Relaxed point defects in Rb2KBiO3 (P213)

Each is one defect in a periodic cell, named by the atoms that it adds and removes. Nearby atoms may have rearranged, and its site needn't be the most stable one. Unless it was free, the lattice is the bulk crystal's, which may come from another functional.

One O vacancy (Bi8K8O23Rb16, charge +2), loosely relaxed in r2SCAN:
55
Lattice="8.7837 8.7837 0 8.7837 0 -8.7837 0 8.7837 -8.7837" pbc="T T T"
Rb 9.068 9.022 -17.324
Bi 15.187 15.459 -15.493
O 14.756 13.408 -15.415
O 11.346 9.271 -15.224
Bi 11.506 11.265 -15.24
O 6.55 7.063 -13.468
Rb 9.088 8.347 -13.45
Rb 17.239 13.431 -13.472
O 10.941 14.831 -12.891
Rb 12.888 17.239 -12.852
Rb 12.921 8.431 -12.833
Rb 13.55 13.54 -12.775
O 13.468 10.921 -11.49
Bi 6.709 10.848 -11.138
Bi 15.506 10.843 -11.097
O 7.086 4.098 -11.007
K 10.885 11.1 -11.004
O 7.086 12.881 -11.024
Bi 10.853 6.454 -10.878
O 10.451 8.487 -10.945
Bi 10.857 15.225 -10.85
K 6.731 6.726 -10.847
O 4.107 6.558 -10.468
O 12.892 6.562 -10.539
Rb 4.107 9.06 -9.17
Rb 12.837 9.09 -9.151
Rb 4.766 12.941 -9.192
O 6.637 10.429 -9.112
Rb 13.487 12.915 -9.11
O 15.456 10.472 -9.045
Rb 8.411 4.126 -8.544
Rb 9.11 9.087 -8.467
O 11.055 11.559 -8.459
Rb 8.465 12.845 -8.479
O 10.997 2.799 -8.36
O 8.507 6.616 -7.093
O 8.444 15.403 -7.099
K 2.259 6.404 -6.729
Bi 6.475 6.63 -6.704
K 11.129 6.586 -6.698
K 5.866 1.979 -6.583
O 6.232 4.561 -6.599
O 11.645 9.177 -6.526
K 6.583 10.827 -6.499
Bi 11.119 11.18 -6.426
O 9.094 10.997 -6.074
O 6.587 7.021 -4.675
Rb 9.119 8.47 -4.706
Rb 8.454 4.766 -4.628
Rb 4.7 4.715 -4.073
O 2.112 6.124 -4.144
O 4.662 2.144 -2.675
K 2.074 2.298 -2.378
K 6.722 6.719 -2.061
O 10.481 8.486 -2.128

One Rb vacancy (Bi8K8O24Rb15, charge -1), loosely relaxed in r2SCAN:
55
Lattice="8.7837 8.7837 0 8.7837 0 -8.7837 0 8.7837 -8.7837" pbc="T T T"
Rb 9.138 9.129 -17.223
Bi 15.26 15.541 -15.682
Bi 11.164 11.157 -15.199
O 14.827 13.568 -15.191
O 9.129 11.048 -14.817
O 6.45 7.589 -13.811
Rb 9.1 8.475 -13.464
Rb 17.287 13.614 -13.477
Rb 12.921 8.542 -12.873
O 11.134 14.833 -12.803
Rb 12.87 17.3 -12.752
K 13.829 13.839 -12.502
O 13.536 11.117 -11.517
O 7.462 3.835 -11.111
Bi 15.53 10.698 -11.106
K 10.965 11.213 -11.113
Bi 6.701 10.879 -11.025
O 7.101 12.915 -10.999
Bi 10.882 6.537 -10.872
O 10.601 8.592 -10.941
Bi 10.682 15.251 -10.818
O 12.916 6.562 -10.465
O 3.8 6.451 -10.057
Rb 4.117 9.086 -9.094
Rb 12.846 9.133 -9.077
Rb 13.607 12.872 -9.058
O 15.418 10.42 -9.04
O 6.63 10.605 -8.968
Rb 4.702 12.921 -9.013
O 11.048 2.753 -8.451
Rb 8.472 4.11 -8.479
Rb 9.061 9.061 -8.503
O 11.073 11.49 -8.48
Rb 8.508 12.845 -8.439
O 8.545 15.403 -7.143
O 8.589 6.623 -6.969
K 2.387 6.523 -6.79
Bi 6.534 6.694 -6.689
O 6.185 4.65 -6.564
K 11.213 6.449 -6.594
O 2.752 9.119 -6.527
O 11.476 9.084 -6.502
K 6.535 1.976 -6.399
Bi 11.132 11.127 -6.439
K 6.455 10.993 -6.348
O 9.092 11.085 -6.072
O 6.57 7.099 -4.654
Rb 9.132 8.502 -4.728
Rb 8.546 4.694 -4.648
O 2.218 6.177 -4.13
Rb 4.745 4.743 -4.04
O 4.658 2.216 -2.594
K 2.005 2.379 -2.256
O 10.423 8.535 -2.159
K 6.735 6.738 -2.051

One interstitial O atom (Bi8K8O25Rb16, charge -2), loosely relaxed in r2SCAN:
57
Lattice="8.7837 8.7837 0 8.7837 0 -8.7837 0 8.7837 -8.7837" pbc="T T T"
Rb 9.024 9.116 -17.308
Bi 15.151 15.471 -15.504
O 14.837 13.424 -15.398
Bi 11.099 11.091 -15.319
O 9.076 11.037 -14.875
Rb 9.158 8.379 -13.575
O 6.524 7.059 -13.463
Rb 17.3 13.526 -13.435
Rb 12.804 8.464 -12.952
Rb 13.491 13.492 -12.823
Rb 12.897 17.265 -12.775
O 10.877 14.662 -12.638
O 13.445 10.967 -11.556
O 10.476 8.521 -11.073
Bi 15.455 10.817 -11.105
Bi 6.702 10.85 -11.09
K 10.858 11.079 -11.087
Bi 10.839 6.423 -10.964
O 7.139 12.87 -10.958
O 7.048 4.067 -10.935
O 12.938 6.56 -10.919
K 6.763 6.684 -10.848
Bi 10.865 15.234 -10.665
O 4.142 6.548 -10.396
Rb 12.694 8.805 -9.081
Rb 4.09 9.15 -9.101
O 15.275 10.321 -9.105
O 6.709 10.358 -9.075
Rb 13.496 12.806 -9.052
O 11.014 6.265 -8.806
O 10.949 2.536 -8.579
Rb 8.782 4.439 -8.521
Rb 9.269 8.861 -8.498
O 10.984 11.459 -8.47
Rb 8.403 12.789 -8.42
O 8.374 15.43 -7.22
K 2.271 6.465 -6.939
O 8.413 6.74 -6.869
K 6.516 2.145 -6.572
O 6.092 4.715 -6.647
Bi 6.383 6.773 -6.641
O 2.657 9.058 -6.618
K 6.478 10.834 -6.501
K 11.057 6.57 -6.402
Bi 11.094 11.198 -6.41
O 11.53 9.179 -6.341
O 9.061 11.046 -5.997
Rb 8.422 4.681 -4.677
O 6.508 7.127 -4.609
Rb 9.059 8.506 -4.641
O 2.204 6.031 -4.479
Rb 4.638 4.701 -4.144
O 4.65 2.161 -2.62
K 2.05 2.345 -2.368
K 6.675 6.684 -2.067
O 10.505 8.479 -2.15
Rb 4.39 4.356 -0.295

One interstitial O atom (Bi8K8O25Rb16, charge -1, atomic moments summing to 0.8 μB), loosely relaxed in r2SCAN:
57
Lattice="8.7837 8.7837 0 8.7837 0 -8.7837 0 8.7837 -8.7837" pbc="T T T"
Rb 9.044 9.071 -17.269
O 11.002 11.257 -17.288
Bi 15.184 15.48 -15.522
O 14.799 13.442 -15.441
Bi 11.108 11.032 -15.249
O 9.075 10.994 -14.839
O 6.501 7.058 -13.478
Rb 9.096 8.409 -13.533
Rb 17.205 13.449 -13.469
Rb 12.947 8.619 -12.92
Rb 13.477 13.514 -12.845
O 10.888 14.769 -12.761
Rb 12.852 17.266 -12.831
O 13.465 11.013 -11.461
O 10.524 8.63 -11.07
Bi 6.688 10.834 -11.108
Bi 15.496 10.875 -11.081
K 10.854 11.196 -11.096
O 7.091 4.123 -10.96
Bi 10.974 6.571 -10.993
O 7.097 12.863 -10.987
K 6.732 6.714 -10.853
O 13.034 6.718 -10.784
Bi 10.845 15.236 -10.752
O 4.113 6.548 -10.451
Rb 4.07 9.1 -9.096
Rb 12.81 9.076 -9.094
O 6.684 10.363 -9.091
O 15.371 10.444 -9.062
O 10.688 5.94 -9.011
Rb 13.501 12.882 -9.049
Rb 9.208 8.899 -8.507
O 11.016 11.509 -8.478
Rb 8.409 12.789 -8.452
Rb 8.606 4.213 -8.449
O 8.433 15.377 -7.127
O 8.414 6.692 -6.904
K 2.288 6.404 -6.798
O 6.045 4.711 -6.591
K 11.063 6.504 -6.596
Bi 6.388 6.761 -6.649
K 6.495 2.134 -6.501
O 2.651 8.984 -6.521
O 11.51 9.129 -6.472
K 6.459 10.838 -6.537
Bi 11.078 11.151 -6.435
O 9.038 11.009 -6.078
Rb 8.452 4.68 -4.698
Rb 9.088 8.473 -4.689
O 6.505 7.137 -4.619
O 2.139 5.852 -4.278
Rb 4.739 4.712 -4.056
O 4.638 2.157 -2.636
K 2.036 2.352 -2.306
K 6.788 6.706 -2.069
O 10.458 8.482 -2.145
Rb 4.44 4.259 -0.327

One interstitial Rb atom (Bi8K8O24Rb17, charge +1), loosely relaxed in r2SCAN:
57
Lattice="8.7837 8.7837 0 8.7837 0 -8.7837 0 8.7837 -8.7837" pbc="T T T"
Rb 9.083 9.061 -17.384
O 14.637 13.593 -15.564
Bi 15.209 15.59 -15.587
Bi 11.1 11.088 -15.335
O 9.055 10.946 -15.066
Rb 9.113 8.491 -13.631
Rb 17.255 13.544 -13.565
O 6.588 7.093 -13.54
Rb 12.845 8.52 -12.995
Rb 13.079 17.35 -12.87
Rb 13.548 13.494 -12.825
O 10.834 13.899 -12.099
O 13.518 10.913 -11.554
Bi 6.834 10.802 -11.183
K 10.91 11.284 -11.178
Bi 10.724 6.498 -11.059
O 10.491 8.552 -11.092
Bi 15.527 10.894 -11.101
O 7.099 12.844 -11.057
O 7.084 4.15 -11.048
K 6.806 6.744 -10.93
O 4.228 6.68 -10.539
Bi 10.953 15.233 -10.529
O 12.707 6.432 -10.408
Rb 4.856 12.723 -9.304
Rb 12.805 9.167 -9.225
O 6.764 10.413 -9.15
Rb 4.259 9.097 -9.093
O 15.399 10.502 -9.078
Rb 13.511 12.918 -9.113
O 11.091 2.848 -8.566
Rb 8.568 12.855 -8.57
Rb 8.44 4.035 -8.496
Rb 9.18 9.026 -8.503
O 11.122 11.481 -8.479
Rb 11.587 5.891 -7.8
O 8.445 15.395 -7.218
O 8.709 6.51 -6.901
K 2.288 6.462 -6.833
O 6.135 4.665 -6.659
Bi 6.63 6.669 -6.73
O 2.705 9.066 -6.744
K 6.439 11.05 -6.623
K 6.435 2.048 -6.521
O 11.437 9.004 -6.542
Bi 11.131 11.067 -6.455
O 9.065 11.122 -6.196
K 10.61 6.932 -5.129
Rb 8.441 4.47 -4.681
O 6.519 7.052 -4.695
Rb 8.541 8.954 -4.637
O 2.204 6.141 -4.283
Rb 4.692 4.691 -4.15
O 4.782 2.085 -2.731
O 10.443 8.249 -2.695
K 2.172 2.173 -2.362
K 6.612 6.638 -2.095

One interstitial K atom (Bi8K9O24Rb16, charge +1), loosely relaxed in r2SCAN:
57
Lattice="8.7837 8.7837 0 8.7837 0 -8.7837 0 8.7837 -8.7837" pbc="T T T"
Rb 9.116 9.192 -17.255
O 14.882 13.552 -15.57
Bi 15.249 15.595 -15.587
Bi 11.188 11.197 -15.249
O 9.165 11.084 -14.807
O 6.492 7.147 -13.547
Rb 9.046 8.53 -13.495
Rb 17.16 13.504 -13.537
Rb 13.592 13.573 -12.857
O 10.982 14.888 -12.944
Rb 12.866 17.32 -12.906
Rb 12.696 8.404 -12.792
O 13.741 10.832 -11.693
Bi 6.621 10.879 -11.459
K 11.021 11.102 -11.152
O 10.48 8.541 -10.998
O 7.097 4.238 -10.923
Bi 10.748 6.498 -10.857
Bi 15.685 10.968 -10.943
Bi 10.861 15.262 -10.913
K 6.68 6.944 -10.849
O 7.055 12.719 -10.561
O 4.087 6.538 -10.482
O 12.799 6.574 -10.531
O 6.721 9.591 -9.852
Rb 4.014 9.114 -9.207
Rb 12.88 9.149 -9.092
Rb 13.525 12.959 -9.006
O 15.361 10.61 -8.945
Rb 9.13 8.934 -8.574
Rb 8.917 13.325 -8.601
O 11.004 2.731 -8.506
O 11.035 11.493 -8.523
Rb 8.499 4.144 -8.393
K 6.77 11.324 -7.938
O 8.527 15.562 -7.074
O 8.543 6.591 -6.962
K 11.172 6.464 -6.732
K 2.345 6.626 -6.654
Bi 6.497 6.753 -6.712
O 11.429 9.104 -6.565
O 6.101 4.737 -6.475
O 2.863 9.175 -6.519
Bi 10.901 11.1 -6.491
K 6.53 2.133 -6.39
O 8.812 10.912 -6.313
K 6.274 10.053 -5.261
O 6.507 7.35 -4.706
Rb 9.219 8.4 -4.746
Rb 8.499 4.698 -4.625
Rb 4.544 4.758 -4.131
O 2.029 6.074 -4.099
O 4.559 2.292 -2.744
K 1.993 2.341 -2.327
O 10.484 8.514 -2.176
K 6.621 6.644 -2.109
Rb 4.475 4.246 -0.418

One interstitial Bi atom (Bi9K8O24Rb16, charge +3), loosely relaxed in r2SCAN:
57
Lattice="8.7837 8.7837 0 8.7837 0 -8.7837 0 8.7837 -8.7837" pbc="T T T"
Rb 9.008 8.951 -17.301
Bi 15.351 15.449 -15.677
O 14.868 13.468 -15.302
Bi 10.86 11.268 -15.081
O 8.867 10.931 -14.956
O 15.056 16.11 -13.721
Rb 8.902 8.46 -13.562
Rb 17.259 13.339 -13.554
Rb 12.86 8.494 -13.118
Rb 13.478 13.311 -12.771
O 10.878 14.756 -12.687
Rb 4.185 8.858 -12.486
O 13.333 10.771 -11.601
Bi 15.379 10.632 -11.266
Bi 10.772 6.53 -11.09
K 6.687 6.579 -11.113
Bi 6.712 10.998 -11.081
K 10.769 11.113 -11.107
O 15.794 12.671 -11.141
O 10.29 8.504 -11.042
O 7.113 13.025 -10.969
Bi 10.915 15.32 -10.697
O 12.719 6.481 -10.466
O 4.19 6.591 -10.41
O 15.297 10.15 -9.243
Rb 13.346 12.77 -9.217
Rb 4.248 9.123 -9.062
Rb 12.729 9.062 -9.14
O 6.742 10.557 -9.061
Rb 4.886 12.937 -9.026
Rb 7.892 3.588 -8.5
O 10.996 11.368 -8.52
Rb 8.561 12.873 -8.485
Rb 9.08 9.153 -8.441
O 10.722 3.602 -8.286
Bi 10.559 5.68 -8.127
O 8.711 6.151 -7.333
O 8.618 15.346 -6.97
Bi 6.517 6.549 -6.926
K 2.367 6.556 -6.85
O 2.659 9.378 -6.783
O 5.941 4.616 -6.721
K 6.127 1.714 -6.489
K 6.543 10.873 -6.452
Bi 11.139 11.203 -6.458
O 11.803 9.237 -6.368
O 9.13 10.896 -6.076
K 12.389 6.855 -5.752
O 6.611 7.049 -4.958
Rb 9.275 8.394 -4.718
Rb 8.461 4.678 -4.624
O 2.133 6.109 -4.281
Rb 4.702 4.705 -4.115
O 4.641 2.4 -2.443
K 2.007 2.424 -2.188
K 6.616 6.812 -2.196
O 10.587 8.588 -2.097

O in place of one Rb atom (Bi8K8O25Rb15, charge +1), loosely relaxed in r2SCAN:
56
Lattice="8.7837 8.7837 0 8.7837 0 -8.7837 0 8.7837 -8.7837" pbc="T T T"
Rb 9.183 9.133 -17.178
Bi 15.273 15.626 -15.674
O 14.777 13.661 -15.298
Bi 11.198 11.091 -15.17
O 9.18 11.065 -14.73
O 6.423 7.561 -13.761
Rb 17.264 13.645 -13.454
Rb 9.077 8.484 -13.399
Rb 12.909 8.5 -12.904
O 11.039 14.973 -12.862
Rb 12.855 17.411 -12.79
O 13.182 11.41 -12.722
K 13.845 14.074 -12.55
O 13.48 10.933 -11.373
K 10.834 11.263 -11.155
O 7.288 3.898 -11.105
Bi 15.684 10.706 -11.116
Bi 6.725 10.907 -11.007
O 7.168 12.929 -11.018
O 10.601 8.61 -10.921
Bi 10.708 15.339 -10.86
Bi 10.898 6.562 -10.833
O 12.933 6.604 -10.439
O 3.868 6.518 -10.227
Rb 4.187 9.08 -9.083
Rb 12.827 9.175 -9.065
O 15.479 10.429 -9.103
Rb 13.627 12.96 -9.102
O 6.629 10.653 -8.954
Rb 4.723 12.959 -9.017
Rb 8.517 4.186 -8.492
Rb 9.051 9.116 -8.496
O 11.086 11.585 -8.496
O 11.078 2.794 -8.397
Rb 8.49 12.89 -8.423
O 8.546 15.452 -7.1
O 8.588 6.667 -7.01
K 2.373 6.459 -6.732
K 11.226 6.502 -6.656
Bi 6.546 6.732 -6.695
O 6.19 4.689 -6.608
O 2.728 9.06 -6.562
O 11.489 9.156 -6.531
Bi 11.132 11.196 -6.461
K 6.563 2.06 -6.429
K 6.403 11.075 -6.284
O 9.097 11.156 -6.065
Rb 9.148 8.539 -4.772
Rb 8.566 4.754 -4.664
O 6.584 7.126 -4.661
O 2.199 6.158 -4.081
Rb 4.768 4.762 -4.046
O 4.695 2.255 -2.601
K 2.109 2.431 -2.234
K 6.752 6.746 -2.06
O 10.395 8.614 -2.141

O in place of one Rb atom (Bi8K8O25Rb15, charge -1), loosely relaxed in r2SCAN:
56
Lattice="8.7837 8.7837 0 8.7837 0 -8.7837 0 8.7837 -8.7837" pbc="T T T"
Rb 9.118 8.995 -17.259
Bi 15.304 15.625 -15.674
Bi 11.078 10.931 -15.254
O 14.866 13.652 -15.256
O 9.145 11.078 -14.646
O 12.396 11.498 -13.858
O 6.466 7.61 -13.775
Rb 9.074 8.438 -13.369
Rb 17.233 13.619 -13.404
O 11.02 14.975 -12.881
Rb 12.961 8.722 -12.846
Rb 12.878 17.341 -12.767
K 13.556 13.68 -12.745
O 13.778 11.198 -11.261
K 11.154 11.291 -11.203
O 8.025 3.492 -11.039
Bi 6.689 10.948 -11.024
O 7.09 12.984 -10.984
O 10.644 8.68 -10.933
Bi 15.701 10.549 -10.906
Bi 10.728 15.297 -10.855
Bi 10.918 6.627 -10.808
O 12.956 6.667 -10.434
O 3.914 6.455 -10.291
Rb 4.198 9.032 -9.183
Rb 4.871 4.168 -9.032
Rb 12.892 9.237 -9.034
O 6.607 10.651 -8.971
Rb 4.768 13.019 -8.993
O 15.535 10.464 -8.825
Rb 9.059 9.167 -8.51
O 11.111 11.614 -8.47
Rb 8.472 4.163 -8.389
Rb 8.493 12.885 -8.422
O 11.129 2.986 -8.319
O 8.589 15.431 -7.076
O 8.555 6.713 -6.98
K 2.369 6.356 -6.698
K 11.182 6.535 -6.663
Bi 6.508 6.762 -6.665
O 2.665 8.95 -6.711
O 6.186 4.712 -6.509
O 11.484 9.166 -6.518
Bi 11.116 11.207 -6.432
K 6.495 2.034 -6.272
K 6.343 11.078 -6.293
O 9.069 11.133 -6.119
Rb 9.144 8.58 -4.717
Rb 8.546 4.787 -4.616
O 6.563 7.191 -4.639
O 2.207 6.214 -4.058
Rb 4.732 4.815 -4
O 4.646 2.283 -2.588
K 1.95 2.479 -2.218
K 6.741 6.785 -2.062
O 10.479 8.587 -2.113

O in place of one Rb atom (Bi8K8O25Rb15, charge -3), loosely relaxed in r2SCAN:
56
Lattice="8.7837 8.7837 0 8.7837 0 -8.7837 0 8.7837 -8.7837" pbc="T T T"
Rb 9.156 8.966 -17.127
Bi 15.326 15.585 -15.735
Bi 11.276 11.163 -15.341
O 9.173 10.969 -15.22
O 14.798 13.731 -14.953
O 6.537 8.072 -14.121
Rb 9.269 8.612 -13.503
O 11.212 12.045 -13.409
Rb 17.26 13.594 -13.371
Rb 12.846 8.684 -12.903
O 10.973 15.287 -12.858
Rb 12.928 17.372 -12.8
K 13.238 13.526 -12.729
O 13.812 11.104 -11.438
O 8.016 3.4 -11.062
K 11.138 11.168 -11.059
Bi 15.717 10.438 -10.998
Bi 6.737 10.899 -10.992
O 7.198 12.924 -11.012
O 10.613 8.573 -10.876
Bi 10.932 6.517 -10.784
Bi 10.745 15.421 -10.826
O 12.989 6.613 -10.479
O 3.951 6.44 -10.32
Rb 13.72 12.884 -9.13
Rb 4.224 8.995 -9.048
Rb 12.883 9.119 -9.026
O 15.445 10.284 -8.944
O 6.706 10.653 -8.926
Rb 4.846 13.043 -8.947
Rb 9.105 9.066 -8.454
Rb 8.643 12.848 -8.492
Rb 8.394 4.131 -8.397
O 11.226 11.634 -8.393
O 11.069 3.836 -8.297
O 8.594 15.267 -7.064
O 8.508 6.699 -6.96
K 11.134 6.152 -6.685
K 2.419 6.323 -6.674
Bi 6.464 6.742 -6.654
O 2.722 8.861 -6.625
O 11.446 9.116 -6.551
O 6.074 4.699 -6.519
K 6.602 1.924 -6.363
Bi 11.158 11.156 -6.376
K 6.419 11.101 -6.299
O 9.093 11.152 -6.151
Rb 8.759 4.556 -4.713
Rb 9.158 8.549 -4.75
O 6.5 7.216 -4.64
Rb 4.779 4.764 -3.984
O 2.212 6.084 -4.035
O 4.695 2.279 -2.505
K 6.782 6.739 -2.108
K 1.98 2.625 -1.956
O 10.582 8.717 -1.991

O in place of one Rb atom (Bi8K8O25Rb15, charge -2, atomic moments summing to 0.8 μB), loosely relaxed in r2SCAN:
56
Lattice="8.7837 8.7837 0 8.7837 0 -8.7837 0 8.7837 -8.7837" pbc="T T T"
Rb 9.093 9.005 -17.159
Bi 15.343 15.575 -15.748
Bi 11.11 11.129 -15.292
O 9.054 10.928 -15.1
O 14.852 13.691 -15.017
O 6.482 7.994 -14.086
Rb 9.165 8.533 -13.455
O 11.327 12.113 -13.474
Rb 17.296 13.56 -13.383
Rb 12.903 8.697 -12.874
O 10.942 15.241 -12.83
Rb 12.895 17.361 -12.785
K 13.335 13.606 -12.714
O 13.827 11.172 -11.455
O 8.11 3.339 -11.073
K 11.148 11.215 -11.08
Bi 15.704 10.448 -10.992
Bi 6.746 10.91 -10.999
O 7.187 12.937 -11.005
O 10.636 8.605 -10.899
Bi 10.936 6.551 -10.831
Bi 10.726 15.401 -10.799
O 12.982 6.617 -10.483
O 3.928 6.431 -10.288
Rb 4.253 9.009 -9.118
Rb 13.677 12.877 -9.098
Rb 12.881 9.125 -9.019
Rb 4.861 13.041 -8.972
O 15.435 10.348 -8.932
O 6.697 10.657 -8.936
Rb 9.106 9.073 -8.467
Rb 8.625 12.859 -8.464
Rb 8.367 4.109 -8.403
O 11.202 11.599 -8.403
O 11.098 3.609 -8.249
O 8.54 6.666 -6.967
O 8.63 15.331 -7.039
K 2.445 6.408 -6.709
Bi 6.495 6.731 -6.665
K 11.155 6.22 -6.642
O 2.81 9.003 -6.64
O 6.098 4.694 -6.529
O 11.454 9.088 -6.543
Bi 11.16 11.132 -6.384
K 6.479 1.899 -6.331
K 6.448 11.072 -6.304
O 9.099 11.126 -6.147
Rb 8.708 4.611 -4.683
Rb 9.152 8.551 -4.724
O 6.525 7.195 -4.648
O 2.239 6.19 -4.092
Rb 4.777 4.768 -4.004
O 4.701 2.276 -2.517
K 6.781 6.741 -2.111
K 1.993 2.56 -2.039
O 10.563 8.695 -1.972

O in place of one K atom (Bi8K7O25Rb16, charge -1), loosely relaxed in r2SCAN:
56
Lattice="8.7837 8.7837 0 8.7837 0 -8.7837 0 8.7837 -8.7837" pbc="T T T"
Rb 9.118 9.157 -17.191
Bi 15.236 15.576 -15.81
O 14.802 13.598 -15.338
Bi 11.123 11.137 -15.173
O 9.09 11.017 -14.79
O 6.335 7.655 -13.951
Rb 9.003 8.453 -13.46
Rb 17.227 13.618 -13.526
Rb 12.84 8.497 -12.919
O 10.943 14.902 -12.842
Rb 12.767 17.336 -12.789
Rb 13.777 13.947 -12.574
O 13.644 11.081 -11.556
O 8.021 3.298 -11.229
Bi 6.634 10.85 -11.066
K 10.998 11.202 -11.143
O 10.559 8.597 -10.971
Bi 15.489 10.379 -11.033
O 7.048 12.879 -11.044
O 7.291 4.588 -10.947
Bi 10.816 6.534 -10.891
Bi 10.569 15.288 -10.833
O 12.859 6.572 -10.498
O 3.719 6.48 -10.154
Rb 4.051 9.085 -9.123
Rb 4.642 12.918 -9.065
Rb 13.631 12.916 -9.129
Rb 12.742 9.094 -9.043
O 15.322 10.417 -8.994
O 6.551 10.59 -9.01
Rb 8.447 4.103 -8.469
Rb 8.973 9.051 -8.55
O 11.04 11.492 -8.535
Rb 8.452 12.844 -8.491
O 11.019 2.772 -8.412
O 8.526 15.423 -7.172
O 8.52 6.625 -6.988
K 2.341 6.5 -6.803
Bi 6.466 6.689 -6.713
O 6.118 4.646 -6.57
K 11.13 6.448 -6.633
O 2.709 9.103 -6.553
O 11.396 9.09 -6.537
Bi 11.052 11.135 -6.491
K 6.471 1.97 -6.358
K 6.386 11.013 -6.402
O 9.007 11.073 -6.178
Rb 9.071 8.501 -4.775
Rb 8.476 4.686 -4.677
O 6.497 7.115 -4.679
O 2.156 6.175 -4.151
Rb 4.663 4.722 -4.073
O 4.593 2.214 -2.641
K 1.932 2.412 -2.244
O 10.31 8.573 -2.162
K 6.677 6.649 -2.096

O in place of one K atom (Bi8K7O25Rb16, charge -3), loosely relaxed in r2SCAN:
56
Lattice="8.7837 8.7837 0 8.7837 0 -8.7837 0 8.7837 -8.7837" pbc="T T T"
Rb 9.059 9.208 -17.124
Bi 15.226 15.542 -15.846
O 14.854 13.618 -15.165
Bi 11.117 11.157 -15.143
O 9.137 10.912 -14.6
O 15 16.655 -14.125
Rb 17.448 13.472 -13.494
Rb 8.863 8.313 -13.238
Rb 12.665 17.301 -12.855
Rb 12.83 8.425 -12.829
O 10.81 14.952 -12.848
Rb 14.595 14.268 -12.102
O 13.596 11.169 -11.514
O 16.717 11.819 -11.401
K 10.975 11.141 -11.229
O 8.461 6.426 -11.075
O 7.06 12.801 -11.051
O 10.666 8.584 -10.983
Bi 15.414 10.293 -11.035
Bi 6.563 10.791 -11.038
Bi 10.676 6.47 -10.909
Bi 10.619 15.213 -10.806
O 13.015 6.554 -10.492
O 3.819 6.437 -10.24
Rb 12.738 8.954 -9.084
Rb 4.016 9.061 -9.142
Rb 13.437 12.736 -9.059
Rb 4.541 12.956 -9.073
O 15.309 10.434 -8.957
O 6.459 10.585 -8.975
Rb 8.35 4.372 -8.946
Rb 8.814 8.75 -8.809
O 10.948 11.451 -8.583
Rb 8.377 12.771 -8.463
O 10.854 2.833 -8.365
O 8.525 15.417 -7.157
O 8.464 6.537 -6.968
K 2.317 6.594 -6.753
K 11.078 6.333 -6.654
Bi 6.413 6.633 -6.724
O 6.029 4.596 -6.608
O 11.281 8.954 -6.607
O 2.838 9.161 -6.591
Bi 10.963 10.996 -6.559
K 6.534 1.932 -6.359
K 6.301 11.032 -6.286
O 8.927 10.955 -6.246
Rb 8.996 8.457 -4.754
Rb 8.423 4.634 -4.712
O 6.482 7.033 -4.698
O 2.217 6.159 -4.205
Rb 4.632 4.738 -3.998
O 4.522 2.179 -2.621
K 1.802 2.37 -2.205
K 6.746 6.623 -2.096
O 10.32 8.492 -2.049

O in place of one K atom (Bi8K7O25Rb16, charge -2, atomic moments summing to 0.8 μB), loosely relaxed in r2SCAN:
56
Lattice="8.7837 8.7837 0 8.7837 0 -8.7837 0 8.7837 -8.7837" pbc="T T T"
Rb 9.062 9.189 -17.19
Bi 15.224 15.527 -15.854
O 14.79 13.578 -15.271
Bi 11.08 11.148 -15.177
O 9.09 10.913 -14.671
O 15.005 16.529 -14.074
Rb 17.263 13.586 -13.352
Rb 8.875 8.363 -13.319
Rb 12.87 8.574 -12.979
O 10.981 14.817 -12.844
Rb 12.691 17.328 -12.842
Rb 13.81 13.946 -12.548
O 13.647 11.232 -11.589
O 16.808 11.763 -11.344
K 11.016 11.246 -11.188
O 10.773 8.691 -11.068
Bi 10.795 6.611 -10.973
Bi 15.428 10.296 -11.036
Bi 6.606 10.805 -11.048
O 7.031 12.832 -11.027
O 8.672 6.442 -10.789
Bi 10.58 15.194 -10.836
O 12.894 6.486 -10.326
O 12.509 15.154 -10.128
Rb 4.039 9.018 -9.166
Rb 12.739 9.054 -9.024
O 15.277 10.44 -8.963
O 6.519 10.54 -8.991
Rb 4.577 12.834 -9.021
Rb 13.509 12.783 -9.025
Rb 8.355 4.298 -8.839
Rb 8.884 8.792 -8.751
O 11.007 11.476 -8.538
Rb 8.42 12.779 -8.454
O 10.851 2.834 -8.397
O 8.517 15.398 -7.142
O 8.474 6.561 -6.905
K 2.319 6.547 -6.818
K 11.075 6.373 -6.672
Bi 6.424 6.638 -6.679
O 6.055 4.6 -6.558
O 11.292 9.001 -6.572
O 2.78 9.147 -6.635
Bi 10.988 11.052 -6.507
K 6.501 1.933 -6.368
K 6.369 10.99 -6.34
O 8.955 11.037 -6.195
Rb 8.448 4.628 -4.689
Rb 9.005 8.496 -4.742
O 6.456 7.042 -4.645
O 2.253 6.211 -4.23
Rb 4.637 4.682 -4.033
O 4.564 2.159 -2.619
K 1.831 2.349 -2.243
K 6.668 6.617 -2.076
O 10.335 8.472 -2.135
